Relaxed crystal structures

Co2Zr2TaN5 (P-3m1), relaxed in r2SCAN:
{"group": "P-3m1", "cell": {"a": 3.239, "c": 12.759}, "sites": [["Co", "2d", "1/3", "2/3", 0.1616], ["Zr", "2d", "1/3", "2/3", 0.6125], ["Ta", "1a", 0, 0, 0], ["N", "1b", 0, 0, 0.5], ["N", "2d", "1/3", "2/3", 0.3127], ["N", "2d", "1/3", "2/3", 0.9114]]}

Co2Zr2TaN5 (P-3m1), relaxed in r2SCAN:
{"group": "P-3m1", "cell": {"a": 3.245, "c": 14.182}, "sites": [["Ta", "1a", 0, 0, 0], ["N", "2d", "1/3", "2/3", 0.0708], ["Co", "2d", "1/3", "2/3", 0.2011], ["N", "2d", "1/3", "2/3", 0.3315], ["Zr", "2d", "1/3", "2/3", 0.6008], ["N", "1b", 0, 0, 0.5]]}

Co2Zr2TaN5 (Pc), relaxed in r2SCAN:
{"group": "Pc", "cell": {"a": 12.942, "b": 3.17, "c": 5.482, "beta": 91.44}, "sites": [["Co", "2a", 0, 0.2302, 0], ["Co", "2a", 0.1795, 0.2528, 0.2742], ["Zr", "2a", 0.3437, 0.2497, 0.6204], ["Zr", "2a", 0.7702, 0.2518, 0.6452], ["Ta", "2a", 0.5551, 0.2497, 0.9663], ["N", "2a", 0.0362, 0.2531, 0.33], ["N", "2a", 0.2532, 0.2506, 0.9498], ["N", "2a", 0.453, 0.25, 0.2936], ["N", "2a", 0.6557, 0.2499, 0.3054], ["N", "2a", 0.8457, 0.25, 0.9832]]}

Co2Zr2TaN5 (P1), relaxed in r2SCAN:
{"group": "P1", "cell": {"a": 5.436, "b": 5.447, "c": 36.405, "alpha": 92.21, "beta": 90.01, "gamma": 119.93}, "sites": [["Co", "1a", 0, 0, 0], ["Co", "1a", 0.0005, 0.5185, 0.9945], ["Co", "1a", 0.1718, 0.3485, 0.0524], ["Co", "1a", 0.1734, 0.8456, 0.0525], ["Co", "1a", 0.1779, 0.3663, 0.1176], ["Co", "1a", 0.184, 0.8805, 0.1178], ["Co", "1a", 0.3519, 0.7228, 0.1705], ["Co", "1a", 0.3774, 0.2321, 0.1712], ["Co", "1a", 0.473, 0.4879, 0.9952], ["Co", "1a", 0.5147, 0.9947, 0.9932], ["Co", "1a", 0.6699, 0.3433, 0.0514], ["Co", "1a", 0.671, 0.8436, 0.0524], ["Co", "1a", 0.6831, 0.8683, 0.1176], ["Co", "1a", 0.6908, 0.3662, 0.1168], ["Co", "1a", 0.8427, 0.7077, 0.166], ["Co", "1a", 0.8643, 0.2005, 0.1716], ["Zr", "1a", 0.1996, 0.0761, 0.2427], ["Zr", "1a", 0.2386, 0.4804, 0.4619], ["Zr", "1a", 0.2568, 0.5185, 0.5723], ["Zr", "1a", 0.3029, 0.6118, 0.8514], ["Zr", "1a", 0.3226, 0.9797, 0.9221], ["Zr", "1a", 0.5317, 0.7327, 0.2429], ["Zr", "1a", 0.5478, 0.0981, 0.3143], ["Zr", "1a", 0.5937, 0.1915, 0.5934], ["Zr", "1a", 0.6119, 0.2295, 0.7038], ["Zr", "1a", 0.6537, 0.6336, 0.9227], ["Zr", "1a", 0.8752, 0.4079, 0.2429], ["Zr", "1a", 0.8824, 0.767, 0.3224], ["Zr", "1a", 0.9014, 0.8069, 0.4393], ["Zr", "1a", 0.9491, 0.903, 0.7264], ["Zr", "1a", 0.969, 0.9438, 0.8434], ["Zr", "1a", 0.9777, 0.3032, 0.9232], ["Ta", "1a", 0.2247, 0.4518, 0.3745], ["Ta", "1a", 0.2708, 0.5469, 0.6585], ["Ta", "1a", 0.29, 0.585, 0.7694], ["Ta", "1a", 0.5606, 0.1249, 0.3962], ["Ta", "1a", 0.5798, 0.1631, 0.5072], ["Ta", "1a", 0.6262, 0.2586, 0.7912], ["Ta", "1a", 0.9155, 0.8355, 0.5262], ["Ta", "1a", 0.935, 0.8745, 0.6395], ["N", "1a", 0.0082, 0.5214, 0.0783], ["N", "1a", 0.0108, 0.0231, 0.0792], ["N", "1a", 0.1969, 0.3956, 0.2074], ["N", "1a", 0.2064, 0.7735, 0.28], ["N", "1a", 0.2222, 0.1108, 0.4841], ["N", "1a", 0.231, 0.8641, 0.6816], ["N", "1a", 0.2423, 0.2191, 0.6165], ["N", "1a", 0.2443, 0.1197, 0.3528], ["N", "1a", 0.2569, 0.7792, 0.4177], ["N", "1a", 0.2728, 0.8852, 0.5492], ["N", "1a", 0.2859, 0.2885, 0.8856], ["N", "1a", 0.3058, 0.918, 0.8129], ["N", "1a", 0.3228, 0.65, 0.9579], ["N", "1a", 0.3315, 0.2696, 0.748], ["N", "1a", 0.5093, 0.0205, 0.0784], ["N", "1a", 0.5097, 0.5203, 0.0782], ["N", "1a", 0.5191, 0.4404, 0.4177], ["N", "1a", 0.5298, 0.0611, 0.2079], ["N", "1a", 0.5452, 0.7924, 0.3529], ["N", "1a", 0.565, 0.4217, 0.28], ["N", "1a", 0.5777, 0.8247, 0.6165], ["N", "1a", 0.5937, 0.9309, 0.748], ["N", "1a", 0.6064, 0.5905, 0.8128], ["N", "1a", 0.6083, 0.4909, 0.5492], ["N", "1a", 0.6196, 0.8459, 0.4841], ["N", "1a", 0.6284, 0.5992, 0.6816], ["N", "1a", 0.6456, 0.9378, 0.8859], ["N", "1a", 0.6542, 0.32, 0.9576], ["N", "1a", 0.8544, 0.0623, 0.28], ["N", "1a", 0.8651, 0.7302, 0.2168], ["N", "1a", 0.8725, 0.4204, 0.3528], ["N", "1a", 0.8784, 0.1549, 0.5492], ["N", "1a", 0.8848, 0.508, 0.4842], ["N", "1a", 0.9185, 0.1785, 0.4177], ["N", "1a", 0.9321, 0.5316, 0.748], ["N", "1a", 0.9658, 0.202, 0.6815], ["N", "1a", 0.9722, 0.5551, 0.6165], ["N", "1a", 0.9785, 0.29, 0.8129], ["N", "1a", 0.9905, 0.9794, 0.9498], ["N", "1a", 0.9957, 0.6466, 0.8856]]}

Co2Zr2TaN5 (P-1), relaxed in r2SCAN:
{"group": "P-1", "cell": {"a": 5.461, "b": 9.471, "c": 36.763, "alpha": 92.32, "beta": 97.03, "gamma": 90.05}, "sites": [["Co", "2i", 0.0222, 0.6905, 0.5301], ["Co", "2i", 0.0555, 0.1602, 0.5331], ["Co", "2i", 0.0663, 0.8833, 0.581], ["Co", "2i", 0.1199, 0.3519, 0.5827], ["Co", "2i", 0.1626, 0.3958, 0.4003], ["Co", "2i", 0.1904, 0.5829, 0.4701], ["Co", "2i", 0.2001, 0.0693, 0.4731], ["Co", "2i", 0.2216, 0.9133, 0.4168], ["Co", "2i", 0.2854, 0.593, 0.5845], ["Co", "2i", 0.2979, 0.935, 0.5331], ["Co", "2i", 0.2996, 0.4231, 0.526], ["Co", "2i", 0.3325, 0.0973, 0.5991], ["Co", "2i", 0.3879, 0.1514, 0.4168], ["Co", "2i", 0.427, 0.5976, 0.4209], ["Co", "2i", 0.4371, 0.3619, 0.4642], ["Co", "2i", 0.4578, 0.8191, 0.4728], ["Zr", "2i", 0.0085, 0.1682, 0.0105], ["Zr", "2i", 0.0551, 0.7826, 0.662], ["Zr", "2i", 0.0572, 0.1139, 0.661], ["Zr", "2i", 0.0584, 0.4413, 0.6617], ["Zr", "2i", 0.0993, 0.1855, 0.1203], ["Zr", "2i", 0.1174, 0.5223, 0.1428], ["Zr", "2i", 0.2148, 0.5414, 0.2597], ["Zr", "2i", 0.22, 0.875, 0.267], ["Zr", "2i", 0.281, 0.6245, 0.7333], ["Zr", "2i", 0.2852, 0.9589, 0.7404], ["Zr", "2i", 0.3826, 0.9778, 0.8572], ["Zr", "2i", 0.4007, 0.3145, 0.8797], ["Zr", "2i", 0.4423, 0.058, 0.3383], ["Zr", "2i", 0.442, 0.3866, 0.3386], ["Zr", "2i", 0.4444, 0.7182, 0.339], ["Zr", "2i", 0.4916, 0.3318, 0.9895], ["Ta", "2i", 0.0463, 0.5089, 0.0562], ["Ta", "2i", 0.0621, 0.845, 0.0754], ["Ta", "2i", 0.1528, 0.8624, 0.1854], ["Ta", "2i", 0.1713, 0.1988, 0.2073], ["Ta", "2i", 0.3288, 0.301, 0.7927], ["Ta", "2i", 0.3472, 0.6375, 0.8148], ["Ta", "2i", 0.4379, 0.655, 0.9246], ["Ta", "2i", 0.4536, 0.9911, 0.9437], ["N", "1f", 0.5, 0, 0.5], ["N", "1g", 0, 0.5, 0.5], ["N", "2i", 0.0044, 0.0354, 0.1642], ["N", "2i", 0.0343, 0.6641, 0.8358], ["N", "2i", 0.0642, 0.0359, 0.3008], ["N", "2i", 0.0642, 0.2949, 0.8358], ["N", "2i", 0.0716, 0.3945, 0.3017], ["N", "2i", 0.1042, 0.7114, 0.3009], ["N", "2i", 0.1074, 0.3185, 0.9665], ["N", "2i", 0.125, 0.1363, 0.7712], ["N", "2i", 0.1402, 0.0156, 0.9665], ["N", "2i", 0.147, 0.7854, 0.7712], ["N", "2i", 0.1621, 0.4719, 0.7713], ["N", "2i", 0.1695, 0.6504, 0.9665], ["N", "2i", 0.1884, 0.7403, 0.4405], ["N", "2i", 0.1936, 0.6099, 0.6318], ["N", "2i", 0.1979, 0.2735, 0.6298], ["N", "2i", 0.1986, 0.9408, 0.6313], ["N", "2i", 0.2134, 0.6721, 0.0982], ["N", "2i", 0.2205, 0.4968, 0.9018], ["N", "2i", 0.2502, 0.1293, 0.9018], ["N", "2i", 0.2497, 0.3706, 0.0982], ["N", "2i", 0.2572, 0.2479, 0.4982], ["N", "2i", 0.2796, 0.0031, 0.0982], ["N", "2i", 0.2866, 0.8279, 0.9018], ["N", "2i", 0.2993, 0.5584, 0.3688], ["N", "2i", 0.3012, 0.2262, 0.3692], ["N", "2i", 0.3059, 0.8906, 0.3688], ["N", "2i", 0.3163, 0.7587, 0.558], ["N", "2i", 0.3305, 0.8496, 0.0335], ["N", "2i", 0.3377, 0.0281, 0.2288], ["N", "2i", 0.3533, 0.7147, 0.2289], ["N", "2i", 0.3597, 0.4844, 0.0335], ["N", "2i", 0.3742, 0.3642, 0.2288], ["N", "2i", 0.3927, 0.1815, 0.0335], ["N", "2i", 0.396, 0.7888, 0.6995], ["N", "2i", 0.4279, 0.1062, 0.6981], ["N", "2i", 0.4357, 0.205, 0.1642], ["N", "2i", 0.4362, 0.4636, 0.6993], ["N", "2i", 0.4659, 0.8359, 0.1642], ["N", "2i", 0.4957, 0.4645, 0.8358]]}

Co2Zr2TaN5 (C2/m), relaxed in r2SCAN:
{"group": "C2/m", "cell": {"a": 10.566, "b": 3.211, "c": 7.999, "beta": 124.28}, "sites": [["Ta", "2a", 0, 0, 0], ["Co", "4i", 0.2341, 0, 0.7825], ["Zr", "4i", 0.4137, 0, 0.6089], ["N", "4i", 0.1876, 0, 0.3098], ["N", "4i", 0.4085, 0, 0.078], ["N", "2c", 0, 0, 0.5]]}

Co2Zr2TaN5 (C2/m), relaxed in r2SCAN:
{"group": "C2/m", "cell": {"a": 10.145, "b": 4.285, "c": 6.878, "beta": 131.99}, "sites": [["Co", "4i", 0.3647, 0, 0.1605], ["Zr", "4i", 0.1952, 0, 0.6157], ["Ta", "2a", 0, 0, 0], ["N", "2b", 0, 0.5, 0], ["N", "4i", 0.0759, 0, 0.7782], ["N", "4i", 0.2599, 0, 0.3552]]}

Co2Zr2TaN5 (Cm), relaxed in r2SCAN:
{"group": "Cm", "cell": {"a": 9.999, "b": 4.335, "c": 6.918, "beta": 132.38}, "sites": [["Co", "2a", 0.3647, 0, 0.1605], ["Co", "2a", 0.5599, 0, 0.7417], ["Ta", "2a", 0.208, 0, 0.6485], ["Zr", "2a", 0.8133, 0, 0.4079], ["Zr", "2a", 0.0077, 0, 0.0314], ["N", "2a", 0.4961, 0, 1.0022], ["N", "2a", 0.0919, 0, 0.7966], ["N", "2a", 0.9448, 0, 0.2712], ["N", "2a", 0.2845, 0, 0.4012], ["N", "2a", 0.7264, 0, 0.6464]]}

Co2Zr2TaN5 (P-1), relaxed in r2SCAN:
{"group": "P-1", "cell": {"a": 5.363, "b": 5.389, "c": 8.322, "alpha": 84.24, "beta": 71.63, "gamma": 71.18}, "sites": [["Co", "2i", 0.0749, 0.2379, 0.4015], ["Co", "2i", 0.2181, 0.2769, 0.0097], ["Zr", "2i", 0.1521, 0.7547, 0.2007], ["Zr", "2i", 0.4422, 0.2556, 0.5973], ["Ta", "2i", 0.3497, 0.7562, 0.8152], ["N", "1a", 0, 0, 0], ["N", "1e", 0.5, 0.5, 0], ["N", "2i", 0.1086, 0.5046, 0.795], ["N", "2i", 0.2096, 0.9853, 0.6133], ["N", "2i", 0.3235, 0.4916, 0.3861], ["N", "2i", 0.4168, 0.0009, 0.1971]]}

Co2Zr2TaN5 (Cm), relaxed in r2SCAN+rVV10:
{"group": "Cm", "cell": {"a": 10.005, "b": 4.312, "c": 6.844, "beta": 131.97}, "sites": [["Co", "2a", 0.36, 0, 0.145], ["Co", "2a", 0.5526, 0, 0.7281], ["Zr", "2a", 0.2062, 0, 0.6255], ["Zr", "2a", 0.8109, 0, 0.3853], ["Ta", "2a", 0.0062, 0, 0.0093], ["N", "2a", 0.5089, 0, 0.0073], ["N", "2a", 0.084, 0, 0.785], ["N", "2a", 0.9318, 0, 0.2266], ["N", "2a", 0.2761, 0, 0.3678], ["N", "2a", 0.7438, 0, 0.6535]]}

Co2Zr2TaN5 (P1), relaxed in r2SCAN+rVV10:
{"group": "P1", "cell": {"a": 4.33, "b": 5.545, "c": 9.845, "alpha": 92.06, "beta": 90.7, "gamma": 111.9}, "sites": [["Co", "1a", 0, 0, 0], ["Co", "1a", 0.076, 0.195, 0.6982], ["Co", "1a", 0.7983, 0.599, 0.5899], ["Co", "1a", 0.8869, 0.7848, 0.2898], ["Zr", "1a", 0.1823, 0.3465, 0.4239], ["Zr", "1a", 0.2659, 0.5443, 0.1146], ["Zr", "1a", 0.5676, 0.1245, 0.2049], ["Zr", "1a", 0.6492, 0.3195, 0.8951], ["Ta", "1a", 0.3074, 0.7277, 0.8039], ["Ta", "1a", 0.5114, 0.9367, 0.5181], ["N", "1a", 0.0874, 0.1692, 0.2099], ["N", "1a", 0.1752, 0.3709, 0.9004], ["N", "1a", 0.2901, 0.5712, 0.6095], ["N", "1a", 0.3714, 0.742, 0.3187], ["N", "1a", 0.4627, 0.9277, 0.0002], ["N", "1a", 0.535, 0.0885, 0.7118], ["N", "1a", 0.655, 0.293, 0.419], ["N", "1a", 0.7461, 0.5007, 0.1076], ["N", "1a", 0.8504, 0.7142, 0.8103], ["N", "1a", 0.9913, 0.9605, 0.5079]]}

Co2Zr2TaN5 (C2/m), relaxed in r2SCAN:
{"group": "C2/m", "cell": {"a": 10.221, "b": 4.314, "c": 10.059, "beta": 94.92}, "sites": [["Co", "4i", 0.0707, 0, 0.7149], ["Co", "4i", 0.3621, 0, 0.8151], ["Zr", "4i", 0.3111, 0, 0.1151], ["Zr", "4i", 0.1904, 0, 0.389], ["Ta", "2a", 0, 0, 0], ["Ta", "2d", 0, 0.5, 0.5], ["N", "2b", 0, 0.5, 0], ["N", "2c", 0, 0, 0.5], ["N", "4i", 0.3891, 0, 0.3148], ["N", "4i", 0.1102, 0, 0.1872], ["N", "4i", 0.1793, 0, 0.9133], ["N", "4i", 0.3225, 0, 0.5867]]}

Li2Zr2TaN5 (C2), relaxed in r2SCAN:
{"group": "C2", "cell": {"a": 10.128, "b": 4.295, "c": 6.864, "beta": 131.8}, "sites": [["Li", "4c", 0.113, 0, 0.8181], ["Zr", "4c", 0.1914, 0.5007, 0.6086], ["Ta", "2a", 0, 0.5226, 0], ["N", "2a", 0, 0.9885, 0], ["N", "4c", 0.0743, 0.4965, 0.7726], ["N", "4c", 0.2414, 0.9988, 0.6475]]}

Li2Zr2TaN5 (C2/m), relaxed in r2SCAN:
{"group": "C2/m", "cell": {"a": 10.831, "b": 3.184, "c": 7.843, "beta": 123.48}, "sites": [["Ta", "2a", 0, 0, 0], ["Li", "4i", 0.2045, 0, 0.8253], ["Zr", "4i", 0.4052, 0, 0.5964], ["N", "4i", 0.1817, 0, 0.3063], ["N", "4i", 0.4156, 0, 0.0855], ["N", "2c", 0, 0, 0.5]]}

Co2Zr2TaN5 (P21/m), relaxed in r2SCAN:
{"group": "P2_1/m", "cell": {"a": 6.287, "b": 3.034, "c": 22.954, "beta": 92.79}, "sites": [["Co", "2e", 0.0703, 0.25, 0.0519], ["Co", "2e", 0.4086, 0.25, 0.915], ["Co", "2e", 0.6778, 0.25, 0.9995], ["Co", "2e", 0.781, 0.25, 0.362], ["Zr", "2e", 0.3024, 0.25, 0.1577], ["Zr", "2e", 0.8198, 0.25, 0.1695], ["Zr", "2e", 0.8789, 0.25, 0.5689], ["Zr", "2e", 0.911, 0.25, 0.7121], ["Ta", "2e", 0.3783, 0.25, 0.5529], ["Ta", "2e", 0.4294, 0.25, 0.7256], ["N", "2e", 0.099, 0.25, 0.361], ["N", "2e", 0.3422, 0.25, 0.2628], ["N", "2e", 0.3828, 0.25, 0.4581], ["N", "2e", 0.4365, 0.25, 0.6392], ["N", "2e", 0.4356, 0.25, 0.8237], ["N", "2e", 0.7323, 0.25, 0.9179], ["N", "2e", 0.787, 0.25, 0.0751], ["N", "2e", 0.8104, 0.25, 0.269], ["N", "2e", 0.8585, 0.25, 0.4578], ["N", "2e", 0.9381, 0.25, 0.8136]]}

CoZr2Ta2N6 (Pmmn), relaxed in r2SCAN:
{"group": "Pmmn", "origin": 2, "cell": {"a": 3.009, "b": 12.823, "c": 6.258}, "sites": [["Co", "2a", 0.25, 0.25, 0.3116], ["N", "2a", 0.25, 0.25, 0.6284], ["N", "2b", 0.25, 0.75, 0.9087], ["N", "4e", 0.25, 0.075, 0.8885], ["N", "4e", 0.25, 0.0774, 0.3668], ["Zr", "4e", 0.25, 0.8776, 0.3671], ["Ta", "4e", 0.25, 0.9046, 0.8711]]}
